Relaxed structures from a DFT study of Ga on Rh's site at the antiphase boundary on (110) in RhAl (Pm-3m)

They can include metastable forms and reference structures, such as a clean host or a free molecule. Learned potentials proposed many of the starting structures, and made any amorphous part.

A guest at one site (Al66GaRh65), relaxed in r2SCAN:
132
Lattice="0 8.4251 0 -8.9361 0 0 -1.4894 0.828 23.3657" pbc="T T T"
Rh -8.933 1.667 0.922
Rh -5.955 1.668 0.92
Rh -2.976 1.668 0.92
Al -7.444 3.774 0.923
Al -4.466 3.774 0.921
Al -1.486 3.774 0.921
Rh -8.933 5.88 0.921
Rh -5.955 5.881 0.921
Rh -2.976 5.88 0.919
Al -7.444 7.986 0.924
Al -4.465 7.986 0.924
Al -1.487 7.986 0.924
Al -7.444 1.665 3.035
Al -4.466 1.665 3.033
Al -1.487 1.665 3.033
Rh -8.934 3.773 3.021
Rh -5.955 3.774 3.021
Rh -2.976 3.774 3.016
Al -7.444 5.88 3.034
Al -4.465 5.881 3.031
Al -1.488 5.881 3.031
Rh -8.933 7.985 3.023
Rh -5.956 7.986 3.022
Rh -2.976 7.986 3.021
Rh -8.935 1.662 5.122
Rh -5.955 1.662 5.122
Rh -2.977 1.663 5.117
Al -7.445 3.768 5.136
Al -4.458 3.769 5.129
Al -1.496 3.769 5.129
Rh -8.936 5.881 5.122
Rh -5.955 5.88 5.122
Rh -2.977 5.881 5.117
Al -7.445 7.986 5.146
Al -4.468 7.985 5.144
Al -1.487 7.985 5.144
Rh -8.95 3.754 7.187
Rh -5.942 3.755 7.187
Rh -2.978 3.757 7.196
Rh -8.934 7.985 7.223
Rh -5.957 7.986 7.224
Rh -2.978 7.978 7.206
Al -7.445 1.653 7.279
Al -4.464 1.655 7.281
Al -1.49 1.654 7.281
Al -7.445 5.879 7.255
Al -4.459 5.869 7.27
Al -1.496 5.868 7.269
Al -7.447 3.782 9.219
Rh -2.976 1.593 9.319
Rh -8.934 5.798 9.296
Rh -5.955 5.798 9.297
Rh -2.976 5.781 9.307
Rh -8.916 1.618 9.366
Rh -5.971 1.618 9.367
Al -4.459 3.712 9.389
Al -1.496 3.712 9.389
Al -7.446 7.917 9.394
Al -4.448 7.912 9.375
Al -1.509 7.912 9.376
Ga -7.44 2.436 11.502
Al -2.973 0.485 11.609
Al -2.973 4.616 11.61
Al -8.991 4.732 11.607
Al -5.892 4.734 11.607
Al -9.029 8.76 11.611
Al -5.855 8.76 11.612
Rh -4.554 2.578 11.72
Rh -1.4 2.578 11.723
Rh -7.443 6.775 11.696
Rh -4.42 6.776 11.7
Rh -1.529 6.776 11.702
Al -2.975 2.507 13.713
Rh -7.441 4.551 13.722
Al -8.933 6.718 13.722
Al -5.952 6.719 13.721
Rh -7.442 8.89 13.709
Al -8.972 2.503 13.795
Al -5.912 2.503 13.796
Rh -4.468 4.605 13.795
Rh -1.479 4.605 13.795
Al -2.974 6.713 13.752
Rh -4.458 8.825 13.799
Rh -1.489 8.825 13.8
Al -8.925 4.605 15.849
Al -5.96 4.605 15.849
Rh -7.443 6.719 15.845
Al -8.928 8.817 15.848
Al -5.958 8.817 15.848
Rh -7.442 2.496 15.868
Rh -4.453 2.496 15.897
Rh -1.495 2.496 15.898
Al -2.974 4.605 15.861
Rh -4.47 6.708 15.876
Rh -1.479 6.708 15.876
Al -2.974 8.813 15.867
Al -8.932 2.497 17.968
Al -5.954 2.497 17.968
Al -2.975 2.496 17.982
Rh -7.443 4.605 17.964
Rh -4.466 4.604 17.977
Rh -1.485 4.604 17.978
Al -8.93 6.71 17.962
Al -5.956 6.71 17.961
Al -2.975 6.708 17.967
Rh -7.443 8.818 17.971
Rh -4.466 8.812 17.977
Rh -1.484 8.812 17.978
Rh -7.444 2.498 20.079
Rh -4.467 2.495 20.079
Rh -1.485 2.496 20.08
Al -8.933 4.604 20.073
Al -5.955 4.603 20.073
Al -2.976 4.603 20.075
Rh -7.444 6.709 20.073
Rh -4.466 6.708 20.077
Rh -1.485 6.708 20.078
Al -8.932 8.815 20.075
Al -5.955 8.815 20.074
Al -2.975 8.814 20.076
Al -8.933 2.496 22.184
Al -5.955 2.496 22.183
Al -2.976 2.496 22.183
Rh -7.444 4.604 22.181
Rh -4.465 4.602 22.181
Rh -1.486 4.602 22.182
Al -8.933 6.709 22.181
Al -5.954 6.709 22.181
Al -2.976 6.708 22.181
Rh -7.444 8.814 22.181
Rh -4.465 8.815 22.182
Rh -1.486 8.814 22.183

A guest at one site (Al66GaRh65), relaxed in r2SCAN:
132
Lattice="0 8.4251 0 -8.9361 0 0 -1.4894 0.828 23.3657" pbc="T T T"
Rh -8.933 1.666 0.921
Rh -5.955 1.667 0.922
Rh -2.976 1.666 0.92
Al -7.444 3.772 0.925
Al -4.465 3.772 0.925
Al -1.487 3.772 0.924
Rh -8.933 5.878 0.921
Rh -5.955 5.878 0.923
Rh -2.976 5.879 0.921
Al -7.444 7.984 0.925
Al -4.465 7.984 0.925
Al -1.487 7.984 0.924
Al -7.444 1.664 3.032
Al -4.466 1.664 3.031
Al -1.487 1.664 3.03
Rh -8.934 3.77 3.019
Rh -5.955 3.77 3.02
Rh -2.976 3.77 3.019
Al -7.444 5.875 3.034
Al -4.466 5.876 3.034
Al -1.487 5.875 3.033
Rh -8.933 7.982 3.018
Rh -5.955 7.983 3.018
Rh -2.976 7.983 3.018
Rh -8.935 1.661 5.113
Rh -5.955 1.66 5.113
Rh -2.977 1.661 5.111
Al -7.445 3.767 5.141
Al -4.465 3.767 5.141
Al -1.488 3.767 5.14
Rh -8.934 5.872 5.116
Rh -5.956 5.872 5.116
Rh -2.977 5.874 5.114
Al -7.444 7.976 5.138
Al -4.468 7.977 5.136
Al -1.485 7.977 5.137
Rh -8.934 3.758 7.2
Rh -5.957 3.758 7.2
Rh -2.977 3.758 7.199
Rh -8.934 7.964 7.197
Rh -5.956 7.964 7.197
Rh -2.977 7.967 7.19
Al -7.444 1.647 7.251
Al -4.46 1.65 7.259
Al -1.493 1.65 7.259
Al -7.444 5.861 7.275
Al -4.467 5.858 7.271
Al -1.486 5.858 7.271
Rh -8.933 1.592 9.275
Rh -5.953 1.592 9.276
Rh -2.975 1.579 9.298
Rh -8.935 5.792 9.318
Rh -5.951 5.791 9.319
Rh -2.975 5.789 9.306
Al -7.446 3.698 9.374
Al -4.464 3.699 9.386
Al -1.49 3.699 9.385
Al -7.445 7.913 9.374
Al -4.45 7.906 9.351
Al -1.505 7.906 9.351
Al -9.021 0.462 11.492
Al -5.864 0.462 11.493
Al -2.974 0.462 11.606
Al -8.934 4.669 11.612
Al -5.95 4.668 11.613
Al -2.974 4.672 11.602
Rh -7.445 2.543 11.721
Rh -4.465 2.578 11.7
Rh -1.486 2.579 11.7
Rh -4.474 6.803 11.692
Rh -1.478 6.804 11.693
Rh -7.444 6.838 11.753
Ga -7.443 8.808 13.63
Al -2.975 2.483 13.731
Al -8.974 2.568 13.733
Al -5.913 2.567 13.733
Al -8.987 6.645 13.74
Al -5.899 6.645 13.74
Al -2.976 6.739 13.728
Rh -7.443 4.61 13.799
Rh -4.438 4.613 13.801
Rh -1.511 4.613 13.802
Rh -4.513 8.82 13.802
Rh -1.433 8.821 13.802
Rh -7.443 6.74 15.843
Rh -7.443 2.483 15.865
Rh -4.467 2.492 15.88
Rh -1.482 2.492 15.881
Al -8.93 4.606 15.868
Al -5.956 4.606 15.868
Al -2.975 4.605 15.87
Rh -4.465 6.716 15.884
Rh -1.485 6.717 15.884
Al -8.953 8.822 15.898
Al -5.932 8.822 15.898
Al -2.975 8.819 15.85
Al -8.928 2.501 17.971
Al -5.959 2.501 17.97
Al -2.975 2.497 17.97
Rh -7.444 4.614 17.994
Rh -4.467 4.603 17.978
Rh -1.484 4.603 17.979
Al -8.928 6.712 17.968
Al -5.959 6.711 17.968
Al -2.975 6.71 17.973
Rh -7.443 8.817 17.971
Rh -4.459 8.816 17.993
Rh -1.492 8.816 17.993
Rh -7.444 2.49 20.084
Rh -4.465 2.498 20.081
Rh -1.486 2.498 20.081
Al -8.93 4.604 20.082
Al -5.957 4.604 20.081
Al -2.976 4.603 20.08
Rh -7.444 6.72 20.087
Rh -4.465 6.706 20.081
Rh -1.486 6.707 20.081
Al -8.932 8.816 20.081
Al -5.955 8.816 20.081
Al -2.976 8.815 20.087
Al -8.933 2.495 22.185
Al -5.955 2.495 22.185
Al -2.976 2.496 22.184
Rh -7.444 4.602 22.184
Rh -4.465 4.602 22.185
Rh -1.486 4.601 22.185
Al -8.933 6.708 22.186
Al -5.955 6.708 22.186
Al -2.976 6.707 22.184
Rh -7.444 8.815 22.192
Rh -4.466 8.814 22.184
Rh -1.486 8.814 22.185

A guest at one site (Al66GaRh65), relaxed in r2SCAN:
132
Lattice="0 8.4251 0 -8.9361 0 0 -1.4894 0.828 23.3657" pbc="T T T"
Rh -8.933 1.667 0.923
Rh -5.955 1.667 0.931
Rh -2.976 1.667 0.922
Al -7.444 3.772 0.928
Al -4.465 3.772 0.928
Al -1.487 3.773 0.926
Rh -8.934 5.879 0.923
Rh -5.955 5.88 0.926
Rh -2.975 5.879 0.923
Al -7.444 7.986 0.928
Al -4.465 7.986 0.928
Al -1.487 7.985 0.926
Al -7.445 1.664 3.035
Al -4.465 1.665 3.035
Al -1.487 1.664 3.033
Rh -8.933 3.772 3.02
Rh -5.955 3.772 3.021
Rh -2.976 3.772 3.019
Al -7.444 5.877 3.035
Al -4.466 5.877 3.035
Al -1.487 5.877 3.034
Rh -8.934 7.984 3.02
Rh -5.955 7.984 3.022
Rh -2.976 7.984 3.019
Rh -8.935 1.662 5.114
Rh -5.956 1.662 5.115
Rh -2.977 1.663 5.113
Al -7.444 3.767 5.142
Al -4.467 3.767 5.141
Al -1.487 3.767 5.141
Rh -8.934 5.875 5.115
Rh -5.956 5.874 5.115
Rh -2.977 5.874 5.113
Al -7.445 7.979 5.142
Al -4.466 7.979 5.142
Al -1.488 7.979 5.141
Rh -8.934 3.756 7.197
Rh -5.956 3.757 7.198
Rh -2.977 3.758 7.195
Rh -8.935 7.968 7.197
Rh -5.956 7.968 7.197
Rh -2.977 7.968 7.194
Al -7.444 1.649 7.267
Al -4.466 1.649 7.264
Al -1.487 1.649 7.264
Al -7.444 5.862 7.269
Al -4.465 5.863 7.267
Al -1.488 5.863 7.267
Rh -8.933 1.575 9.297
Rh -5.953 1.576 9.297
Rh -2.975 1.572 9.29
Rh -8.936 5.791 9.301
Rh -5.951 5.791 9.302
Rh -2.975 5.795 9.3
Al -7.445 3.701 9.378
Al -4.463 3.703 9.37
Al -1.492 3.703 9.37
Al -7.445 7.912 9.376
Al -4.466 7.911 9.381
Al -1.488 7.912 9.381
Al -8.932 0.456 11.601
Al -5.953 0.456 11.6
Al -2.975 0.452 11.599
Al -8.935 4.672 11.601
Al -5.95 4.672 11.602
Al -2.974 4.682 11.601
Rh -7.446 2.582 11.677
Rh -4.443 2.583 11.654
Rh -1.511 2.584 11.655
Rh -7.444 6.79 11.686
Rh -4.471 6.797 11.693
Rh -1.482 6.797 11.693
Al -8.994 2.511 13.632
Al -5.894 2.511 13.632
Al -2.975 2.51 13.724
Al -8.926 6.721 13.72
Al -5.96 6.721 13.72
Al -2.976 6.722 13.72
Rh -7.443 4.588 13.821
Rh -4.463 4.613 13.794
Rh -1.485 4.614 13.794
Rh -4.464 8.829 13.795
Rh -1.485 8.829 13.796
Rh -7.442 8.852 13.824
Ga -7.444 2.483 15.753
Rh -4.512 2.494 15.878
Rh -1.435 2.494 15.879
Al -2.975 4.58 15.857
Al -8.961 4.655 15.865
Al -5.924 4.655 15.864
Rh -7.442 6.706 15.884
Rh -4.444 6.707 15.884
Rh -1.505 6.706 15.884
Al -8.969 8.755 15.864
Al -5.917 8.756 15.864
Al -2.975 8.838 15.857
Al -8.942 2.499 17.999
Al -5.943 2.499 17.999
Al -2.975 2.496 17.954
Rh -7.443 4.607 17.984
Rh -4.466 4.595 17.98
Rh -1.483 4.596 17.981
Al -8.927 6.71 17.984
Al -5.959 6.709 17.984
Al -2.975 6.708 17.974
Rh -7.443 8.82 17.969
Rh -4.466 8.819 17.981
Rh -1.485 8.819 17.982
Rh -7.443 2.497 20.077
Rh -4.459 2.495 20.091
Rh -1.491 2.495 20.091
Al -8.927 4.606 20.084
Al -5.959 4.606 20.083
Al -2.975 4.601 20.078
Rh -7.443 6.714 20.119
Rh -4.465 6.708 20.081
Rh -1.486 6.708 20.082
Al -8.927 8.814 20.081
Al -5.96 8.813 20.081
Al -2.975 8.815 20.079
Al -8.932 2.496 22.188
Al -5.955 2.496 22.188
Al -2.976 2.495 22.191
Rh -7.444 4.592 22.195
Rh -4.464 4.603 22.185
Rh -1.487 4.603 22.186
Al -8.931 6.708 22.193
Al -5.956 6.708 22.193
Al -2.976 6.708 22.187
Rh -7.444 8.826 22.195
Rh -4.464 8.813 22.185
Rh -1.487 8.813 22.186

A guest at one site (Al66GaRh65), relaxed in r2SCAN:
132
Lattice="0 8.4251 0 -8.9361 0 0 -1.4894 0.828 23.3657" pbc="T T T"
Rh -8.94 1.666 0.934
Rh -5.954 1.668 0.925
Rh -2.968 1.667 0.934
Al -7.438 3.776 0.931
Al -4.47 3.777 0.931
Al -1.487 3.774 0.926
Rh -8.934 5.879 0.925
Rh -2.975 5.88 0.924
Al -7.438 7.982 0.931
Al -4.471 7.982 0.93
Al -1.487 7.984 0.927
Rh -5.954 5.88 0.959
Al -7.443 1.665 3.041
Al -4.466 1.665 3.041
Al -1.487 1.665 3.045
Rh -8.934 3.772 3.023
Rh -5.955 3.765 3.033
Rh -2.975 3.773 3.022
Al -7.443 5.878 3.044
Al -4.466 5.878 3.044
Al -1.487 5.877 3.039
Rh -8.934 7.984 3.023
Rh -5.955 7.992 3.032
Rh -2.975 7.984 3.023
Rh -8.934 1.663 5.12
Rh -5.955 1.663 5.125
Rh -2.977 1.662 5.119
Al -7.445 3.767 5.148
Al -4.466 3.767 5.148
Al -1.487 3.767 5.146
Rh -8.935 5.875 5.119
Rh -5.956 5.875 5.122
Rh -2.977 5.875 5.119
Al -7.444 7.98 5.148
Al -4.466 7.98 5.148
Al -1.487 7.979 5.146
Rh -8.935 3.756 7.201
Rh -5.956 3.757 7.203
Rh -2.976 3.756 7.201
Rh -8.935 7.968 7.202
Rh -5.956 7.968 7.204
Rh -2.977 7.969 7.202
Al -7.444 1.649 7.273
Al -4.465 1.649 7.273
Al -1.487 1.649 7.271
Al -7.444 5.862 7.273
Al -4.465 5.862 7.273
Al -1.487 5.862 7.272
Rh -8.933 1.575 9.301
Rh -5.952 1.575 9.303
Rh -2.974 1.576 9.303
Rh -8.933 5.788 9.302
Rh -5.954 5.789 9.303
Rh -2.975 5.787 9.303
Al -7.444 3.698 9.384
Al -4.466 3.699 9.384
Al -1.487 3.699 9.385
Al -7.445 7.911 9.385
Al -4.466 7.911 9.386
Al -1.488 7.91 9.386
Al -8.933 0.461 11.603
Al -5.953 0.461 11.603
Al -2.974 0.461 11.604
Al -8.932 4.674 11.604
Al -5.954 4.674 11.604
Al -2.974 4.674 11.604
Rh -7.445 2.583 11.681
Rh -4.467 2.584 11.684
Rh -1.486 2.585 11.685
Rh -7.445 6.797 11.684
Rh -4.465 6.797 11.687
Rh -1.487 6.796 11.686
Al -8.932 2.511 13.714
Al -5.955 2.511 13.714
Al -2.975 2.511 13.708
Al -8.932 6.723 13.714
Al -5.956 6.723 13.714
Al -2.975 6.723 13.718
Rh -7.442 4.611 13.782
Rh -4.463 4.617 13.789
Rh -1.486 4.617 13.79
Rh -7.443 8.834 13.782
Rh -4.463 8.828 13.789
Rh -1.486 8.827 13.789
Al -8.928 4.609 15.843
Al -5.958 4.608 15.843
Al -2.975 4.608 15.847
Al -8.929 8.814 15.844
Al -5.958 8.814 15.843
Al -2.975 8.815 15.847
Rh -7.443 2.497 15.87
Rh -4.454 2.498 15.86
Rh -1.496 2.497 15.86
Rh -7.442 6.71 15.851
Rh -4.464 6.71 15.874
Rh -1.486 6.71 15.876
Al -8.965 2.495 17.901
Al -5.922 2.494 17.902
Al -8.923 6.707 17.948
Al -5.963 6.707 17.948
Al -2.975 2.495 17.968
Rh -7.443 4.592 17.981
Rh -4.465 4.601 17.974
Rh -1.486 4.601 17.975
Al -2.976 6.708 17.955
Rh -7.443 8.82 17.981
Rh -4.465 8.812 17.974
Rh -1.486 8.813 17.975
Ga -7.444 2.489 20.047
Rh -4.509 2.493 20.075
Rh -1.443 2.493 20.075
Al -8.957 4.648 20.076
Al -5.931 4.648 20.076
Al -2.976 4.578 20.074
Rh -7.444 6.706 20.075
Rh -4.448 6.706 20.077
Rh -1.503 6.706 20.077
Al -8.958 8.763 20.075
Al -5.929 8.763 20.075
Al -2.976 8.835 20.073
Al -8.951 2.495 22.227
Al -5.935 2.495 22.227
Al -2.976 2.495 22.171
Rh -7.444 4.604 22.185
Rh -4.465 4.599 22.184
Rh -1.485 4.599 22.185
Al -8.924 6.707 22.198
Al -5.964 6.707 22.198
Al -2.975 6.707 22.189
Rh -7.444 8.813 22.182
Rh -4.466 8.815 22.183
Rh -1.485 8.814 22.184

A guest at one site (Al66GaRh65), relaxed in r2SCAN:
132
Lattice="0 8.4251 0 -8.9361 0 0 -1.4894 0.828 23.3657" pbc="T T T"
Rh -8.933 1.667 0.922
Rh -5.954 1.666 0.92
Rh -2.976 1.667 0.921
Al -7.434 3.773 0.938
Al -4.474 3.773 0.939
Al -1.486 3.773 0.93
Rh -8.933 5.879 0.922
Rh -5.954 5.882 0.918
Rh -2.976 5.88 0.921
Al -1.487 7.985 0.914
Al -7.468 7.986 0.976
Al -4.44 7.986 0.976
Al -7.439 1.669 3.041
Al -4.47 1.669 3.041
Al -1.487 1.667 3.037
Rh -8.934 3.773 3.024
Rh -2.975 3.773 3.023
Al -7.438 5.875 3.041
Al -4.471 5.875 3.041
Al -1.487 5.876 3.037
Rh -8.941 7.985 3.035
Rh -5.954 7.986 3.027
Rh -2.967 7.985 3.035
Rh -5.955 3.773 3.054
Rh -8.934 1.663 5.12
Rh -5.955 1.657 5.129
Rh -2.976 1.664 5.12
Al -1.487 3.767 5.15
Rh -8.935 5.875 5.12
Rh -5.955 5.882 5.129
Rh -2.976 5.875 5.12
Al -7.443 3.768 5.154
Al -4.466 3.768 5.154
Al -7.443 7.98 5.153
Al -4.466 7.98 5.153
Al -1.487 7.98 5.157
Rh -8.935 3.756 7.205
Rh -5.956 3.756 7.207
Rh -2.976 3.757 7.205
Rh -8.934 7.969 7.206
Rh -5.955 7.969 7.211
Rh -2.977 7.969 7.206
Al -7.443 1.649 7.276
Al -4.465 1.649 7.276
Al -1.487 1.65 7.274
Al -7.443 5.862 7.276
Al -4.465 5.862 7.275
Al -1.487 5.862 7.274
Rh -8.932 1.576 9.305
Rh -5.953 1.577 9.307
Rh -2.974 1.576 9.306
Rh -8.933 5.788 9.305
Rh -5.953 5.788 9.307
Rh -2.975 5.788 9.306
Al -7.445 3.699 9.388
Al -4.465 3.698 9.389
Al -1.487 3.699 9.388
Al -7.444 7.911 9.39
Al -4.466 7.912 9.39
Al -1.488 7.911 9.389
Al -8.932 0.461 11.605
Al -5.954 0.461 11.605
Al -2.974 0.461 11.606
Al -8.933 4.674 11.606
Al -5.953 4.674 11.606
Al -2.975 4.674 11.606
Rh -7.446 2.585 11.688
Rh -4.466 2.584 11.69
Rh -1.488 2.584 11.689
Rh -7.445 6.796 11.688
Rh -4.466 6.797 11.689
Rh -1.488 6.796 11.689
Al -8.933 2.51 13.719
Al -5.955 2.51 13.719
Al -2.975 2.511 13.72
Al -8.933 6.723 13.719
Al -5.955 6.723 13.719
Al -2.975 6.723 13.72
Rh -7.442 4.616 13.787
Rh -4.463 4.616 13.79
Rh -1.486 4.616 13.79
Rh -7.443 8.828 13.784
Rh -4.464 8.828 13.789
Rh -1.485 8.828 13.789
Al -8.932 4.605 15.84
Al -5.955 4.605 15.84
Al -2.975 4.605 15.845
Al -8.932 8.818 15.842
Al -5.955 8.818 15.842
Al -2.975 8.818 15.837
Rh -7.443 2.49 15.866
Rh -4.463 2.497 15.874
Rh -1.486 2.498 15.875
Rh -7.443 6.716 15.866
Rh -4.464 6.709 15.874
Rh -1.486 6.709 15.875
Rh -7.444 4.6 17.941
Al -8.927 2.498 17.954
Al -5.96 2.498 17.954
Al -2.975 2.497 17.958
Rh -4.464 4.6 17.97
Rh -1.487 4.6 17.971
Al -8.928 6.703 17.954
Al -5.959 6.704 17.953
Al -2.975 6.706 17.958
Rh -7.444 8.812 17.968
Rh -4.457 8.813 17.959
Rh -1.495 8.813 17.959
Al -8.959 8.812 20.019
Al -5.93 8.812 20.019
Rh -7.444 2.49 20.077
Rh -4.466 2.493 20.073
Rh -1.486 2.493 20.073
Al -8.924 4.599 20.056
Al -5.964 4.599 20.056
Al -2.976 4.6 20.065
Rh -7.444 6.707 20.075
Rh -4.466 6.705 20.072
Rh -1.486 6.706 20.073
Al -2.976 8.812 20.081
Al -8.957 2.542 22.181
Al -5.931 2.542 22.181
Al -2.976 2.471 22.181
Rh -7.444 4.6 22.18
Rh -4.448 4.6 22.18
Rh -1.504 4.6 22.18
Al -8.957 6.658 22.18
Al -5.931 6.658 22.18
Al -2.976 6.729 22.18
Ga -7.444 8.813 22.18
Rh -4.509 8.813 22.18
Rh -1.443 8.813 22.181
